Relaxed structures from a DFT study of an O vacancy holding one H in amorphous In-Ga-Zn oxide (In:Ga:Zn = 2:3:1)

They can include metastable forms and reference structures, such as a clean host or a free molecule. Learned potentials proposed many of the starting structures, and made any amorphous part.

A periodic cell (Ga36HIn24O101Zn12, charge +1), relaxed in r2SCAN:
174
Lattice="13.0351 0 0 0 13.0351 0 0 0 13.0351" pbc="T T T"
Ga 1.732 1.024 0.107
Ga 8.576 4.293 0.127
O 11.263 6.891 0.233
Ga 5.535 3.319 0.317
O 5.613 9.865 0.253
O 3.538 0.866 0.404
O 6.767 4.653 0.529
Ga 3.36 5.551 0.558
Ga 13.017 6.204 0.572
O 8.426 0.052 0.968
O 8.555 10.294 0.957
In 6.805 11.524 1.035
O 12.532 4.388 1.059
Ga 4.29 8.75 1.155
In 0.283 11.098 1.228
Zn 9.669 6.621 1.343
O 7.977 7.587 1.347
O 11.731 9.668 1.269
O 0.781 1.846 1.445
Ga 12.051 1.281 1.488
O 9.615 4.724 1.554
In 9.996 11.623 1.816
O 11.831 12.527 1.766
O 5.46 2.575 2.009
In 6.345 6.288 1.98
Ga 4.309 1.094 2.095
Zn 7.26 1.293 2.137
In 1.34 3.804 2.12
O 4.391 5.47 2.105
O 5.807 12.963 2.114
O 2.807 8.784 2.318
O 0.036 6.826 2.483
O 5.54 8.178 2.496
O 11.036 2.173 2.72
In 11.177 4.253 2.836
In 11.69 8.412 2.909
In 8.342 9.088 2.901
O 2.925 2.687 2.978
In 2.037 7.063 3.071
O 1.215 11.38 3.053
Zn 4.425 3.946 3.223
O 9.899 7.394 3.211
O 7.255 10.89 3.195
O 8.144 2.382 3.388
O 10.159 10.137 3.404
O 3.725 0.226 3.623
O 9.46 12.839 3.551
O 0.057 4.093 3.747
O 7.23 5.504 3.67
Ga 9.718 1.576 3.868
In 2.65 10.138 3.964
Zn 5.351 12.105 3.997
Ga 2.656 1.475 4.389
Zn 7.152 3.667 4.432
Zn 5.63 8.778 4.367
O 12.519 9.504 4.414
Ga 8.182 11.92 4.447
O 2.383 5.626 4.544
O 4.588 10.407 4.461
O 0.911 0.96 4.627
Ga 0.536 12.196 4.621
O 10.22 4.81 4.662
In 8.767 6.362 4.672
O 5.255 3.634 4.867
O 7.674 8.565 4.884
O 2.137 8.287 5.003
Ga 0.677 5.122 5.1
Ga 11.001 10.54 5.111
O 6.787 12.881 5.115
O 11.845 12.185 5.221
O 10.314 1.957 5.577
O 5.269 7.346 5.689
O 9.169 10.97 5.746
O 1.802 11.207 5.683
O 12.868 6.566 5.926
Zn 0.585 2.138 6.143
O 2.796 2.262 6.051
Ga 9.854 3.667 6.106
In 3.309 6.904 6.135
In 0.311 8.693 6.086
O 8.023 3.804 6.212
Ga 4.187 3.495 6.283
Ga 7.972 9.679 6.374
Zn 11.117 0.427 6.562
O 0.438 4.044 6.581
O 8.303 6.712 6.701
O 6.483 10.663 6.815
O 4.447 12.795 6.77
O 11.581 9.829 6.866
Ga 6.277 12.558 6.884
Ga 3.104 11.51 6.96
O 3.356 4.958 7.091
Ga 6.431 6.943 7.051
O 12.58 1.27 7.477
O 10.786 4.541 7.49
Ga 12.165 5.798 7.476
O 7.079 0.867 7.848
O 4.981 2.747 7.755
O 3.653 9.957 7.825
In 7.009 3.261 7.933
Ga 9.425 7.431 7.947
O 8.947 9.267 7.944
O 6.001 5.432 7.981
O 0.995 8.587 8.014
Zn 10.29 10.837 7.974
O 9.999 12.7 7.99
O 11.214 7.295 8.078
In 1.718 4.196 8.235
O 3.503 7.262 8.22
In 3.709 1.199 8.269
O 6.359 8.377 8.281
Ga 5.435 9.994 8.322
O 2.458 12.535 8.364
O 9.091 2.484 8.585
Ga 8.699 0.7 8.663
O 1.905 2.242 8.831
Ga 4.326 5.678 8.845
O 0.31 5.574 8.926
Ga 2.62 8.734 9.03
In 12.275 8.965 9.002
Ga 0.318 1.349 9.108
O 5.895 11.59 9.155
In 10.709 3.462 9.269
O 8.786 6.969 9.618
Zn 7.646 8.743 9.683
O 3.064 4.592 9.792
O 11.318 10.632 9.753
O 7.001 3.777 9.957
Ga 2.177 11.866 10.03
O 12.266 2.442 10.136
O 1.771 10.094 10.146
O 0.627 12.914 10.156
O 4.099 1.639 10.415
O 8.158 0.385 10.509
In 7.193 5.75 10.541
O 5.119 6.088 10.478
O 4.542 9.282 10.464
Ga 7.007 11.899 10.539
Ga 0.66 6.455 10.551
O 2.096 7.632 10.606
O 12.22 7.668 10.7
O 7.975 10.334 10.832
Ga 3.362 3.23 10.945
O 10.933 4.698 10.874
Zn 7.275 2.257 11.02
Zn 9.882 10.503 11.073
In 10.336 6.664 11.167
Ga 4.908 7.679 11.318
O 6.805 7.819 11.335
In 12.376 11.94 11.347
O 3.52 12.117 11.254
Ga 4.636 0.546 11.864
O 1.723 2.589 11.925
O 10.041 8.736 11.918
Ga 1.658 9.04 11.865
Ga 4.431 10.574 11.86
In 12.27 3.542 12.019
O 0.579 5.266 11.952
O 5.917 12.12 12.048
O 8.647 5.796 12.079
O 10.48 12.04 12.127
O 0.02 10.13 12.165
O 8.735 2.726 12.252
In 9.544 0.848 12.415
O 5.956 1.83 12.365
H 1.732 3.354 12.527
O 3.986 4.037 12.565
Ga 11.914 8.658 12.685
In 7.965 8.816 12.668
O 11.446 1.752 12.83
O 0.844 12.537 12.837
O 3.063 9.737 12.861
O 4.253 7.18 13.025
O 0.675 7.865 13.028

A periodic cell (Ga36HIn24O101Zn12, charge +1), relaxed in HSE06:
174
Lattice="13.0351 0 0 0 13.0351 0 0 0 13.0351" pbc="T T T"
Ga 1.73 1.038 0.093
Ga 8.578 4.289 0.14
O 11.249 6.892 0.224
Ga 5.544 3.331 0.333
O 5.549 9.911 0.304
O 3.533 0.85 0.396
O 6.785 4.648 0.561
Ga 3.379 5.547 0.572
Ga 13.001 6.2 0.565
O 8.557 10.31 0.945
O 8.437 0.05 0.973
In 6.797 11.513 1.035
O 12.505 4.399 1.056
Ga 4.271 8.743 1.171
In 0.256 11.127 1.233
O 11.775 9.653 1.265
O 0.763 1.878 1.405
Zn 9.676 6.614 1.367
O 7.993 7.604 1.366
Ga 12.039 1.297 1.481
O 9.63 4.719 1.556
O 11.786 12.541 1.725
In 9.95 11.663 1.862
O 5.453 2.551 2.002
In 6.362 6.286 2
Ga 4.322 1.067 2.067
In 1.338 3.832 2.083
O 4.439 5.434 2.083
O 5.82 12.949 2.119
Zn 7.264 1.286 2.155
O 2.802 8.77 2.346
O 0.031 6.855 2.459
O 5.53 8.15 2.488
O 11.043 2.173 2.742
In 11.178 4.244 2.845
In 11.694 8.424 2.9
In 8.367 9.097 2.906
O 2.893 2.712 2.965
In 1.991 7.084 3.1
O 1.185 11.363 3.063
Zn 4.417 3.921 3.217
O 9.915 7.41 3.225
O 7.292 10.889 3.183
O 8.142 2.383 3.404
O 10.175 10.152 3.388
O 3.716 0.245 3.599
O 9.442 12.854 3.582
O 0.067 4.144 3.711
O 7.261 5.519 3.678
Ga 9.716 1.587 3.884
In 2.635 10.135 3.972
Zn 5.327 12.118 4.009
Zn 5.63 8.775 4.348
Ga 2.645 1.494 4.356
O 12.504 9.472 4.427
O 4.577 10.402 4.409
Zn 7.159 3.683 4.453
O 2.378 5.654 4.546
Ga 8.17 11.915 4.464
O 0.919 0.957 4.647
Ga 0.547 12.2 4.636
O 10.212 4.812 4.661
In 8.783 6.378 4.675
O 5.257 3.664 4.865
O 7.682 8.569 4.871
O 2.123 8.294 5.024
Ga 0.693 5.097 5.109
Ga 11.008 10.534 5.112
O 6.772 12.861 5.127
O 11.858 12.171 5.235
O 10.31 1.962 5.587
O 5.261 7.367 5.699
O 9.17 10.952 5.732
O 1.83 11.229 5.678
O 12.876 6.539 5.936
O 2.822 2.26 6.021
Ga 9.857 3.671 6.104
In 3.315 6.9 6.128
In 0.284 8.653 6.088
Zn 0.658 2.104 6.217
O 8.031 3.794 6.239
Ga 4.196 3.498 6.28
Ga 7.973 9.672 6.369
Zn 11.127 0.433 6.572
O 0.472 4.029 6.585
O 8.296 6.725 6.691
O 6.484 10.653 6.804
O 4.454 12.787 6.795
O 11.567 9.805 6.855
Ga 6.28 12.55 6.903
Ga 3.104 11.515 6.977
O 3.356 4.958 7.079
Ga 6.425 6.949 7.051
O 12.581 1.263 7.511
O 10.811 4.508 7.488
Ga 12.169 5.781 7.481
O 4.997 2.732 7.735
O 7.095 0.863 7.843
O 3.652 9.962 7.839
In 7.014 3.246 7.943
O 8.94 9.259 7.937
O 5.987 5.439 7.966
Ga 9.408 7.431 7.952
O 0.967 8.607 8.01
Zn 10.296 10.831 7.967
O 9.984 12.69 7.978
O 11.196 7.274 8.054
In 1.74 4.214 8.243
O 3.48 7.258 8.209
In 3.717 1.207 8.27
O 6.354 8.378 8.289
Ga 5.437 9.995 8.311
O 2.475 12.544 8.377
O 9.092 2.472 8.634
Ga 8.702 0.691 8.676
O 1.9 2.243 8.764
Ga 4.337 5.697 8.847
O 0.316 5.564 8.925
Ga 2.592 8.726 9.014
In 12.243 8.93 8.988
Ga 0.329 1.358 9.137
O 5.931 11.578 9.139
In 10.73 3.437 9.255
O 8.78 6.971 9.625
Zn 7.629 8.74 9.702
O 11.327 10.602 9.733
O 3.112 4.569 9.778
O 7.006 3.792 9.95
Ga 2.197 11.864 10.033
O 1.802 10.096 10.145
O 12.278 2.455 10.157
O 0.645 12.912 10.164
O 4.106 1.632 10.403
O 8.148 0.379 10.51
In 7.202 5.751 10.55
O 5.148 6.126 10.466
O 4.568 9.288 10.512
Ga 7.005 11.888 10.549
Ga 0.637 6.446 10.559
O 2.058 7.631 10.582
O 12.189 7.638 10.674
O 10.893 4.69 10.849
O 7.983 10.33 10.837
Zn 7.28 2.268 11.021
Ga 3.412 3.233 10.961
Zn 9.888 10.516 11.059
In 10.326 6.656 11.173
Ga 4.937 7.692 11.349
In 12.395 11.917 11.324
O 3.528 12.114 11.266
O 6.83 7.823 11.383
Ga 1.652 9.034 11.848
Ga 4.644 0.545 11.859
O 1.783 2.568 11.888
O 0.547 5.234 11.941
O 10.059 8.743 11.912
Ga 4.401 10.567 11.895
In 12.188 3.568 12.035
O 10.497 12.089 12.034
O 8.646 5.784 12.081
O 0.016 10.123 12.148
O 5.929 12.131 12.053
O 5.934 1.858 12.349
O 8.717 2.714 12.28
In 9.537 0.845 12.413
H 1.64 3.376 12.405
O 4.02 4.061 12.559
Ga 11.92 8.654 12.68
In 8.027 8.807 12.677
O 11.4 1.792 12.849
O 0.823 12.552 12.85
O 3.026 9.724 12.873
O 4.232 7.187 13.028
O 0.656 7.834 12.973
